Relaxed crystal structures

In2Tc2O7 (Fd-3m), relaxed in r2SCAN:
{"group": "Fd-3m", "origin": 2, "cell": {"a": 10.062}, "sites": [["In", "16c", 0, 0, 0], ["Tc", "16d", 0.5, 0.5, 0.5], ["O", "8a", 0.125, 0.125, 0.125], ["O", "48f", 0.4108, 0.125, 0.125]]}

La2Tc2O7 (Fd-3m), relaxed in r2SCAN:
{"group": "Fd-3m", "origin": 2, "cell": {"a": 10.553}, "sites": [["La", "16c", 0, 0, 0], ["Tc", "16d", 0.5, 0.5, 0.5], ["O", "8a", 0.125, 0.125, 0.125], ["O", "48f", 0.4229, 0.125, 0.125]]}

Zn2Os2O7 (I4122), relaxed in r2SCAN:
{"group": "I4_122", "cell": {"a": 7.057, "c": 10.003}, "sites": [["Zn", "8f", 0.965, 0.25, 0.125], ["Os", "8f", 0.4995, 0.25, 0.125], ["O", "4a", 0, 0, 0], ["O", "8c", 0, 0, 0.2956], ["O", "8d", 0.3169, 0.3169, 0], ["O", "8e", 0.2891, 0.7109, 0]]}

Zn2Sb2O7 (Fd-3m), no spin, relaxed in r2SCAN:
{"group": "Fd-3m", "origin": 2, "cell": {"a": 10.061}, "sites": [["Zn", "16c", 0, 0, 0], ["Sb", "16d", 0.5, 0.5, 0.5], ["O", "8a", 0.125, 0.125, 0.125], ["O", "48f", 0.4211, 0.125, 0.125]]}
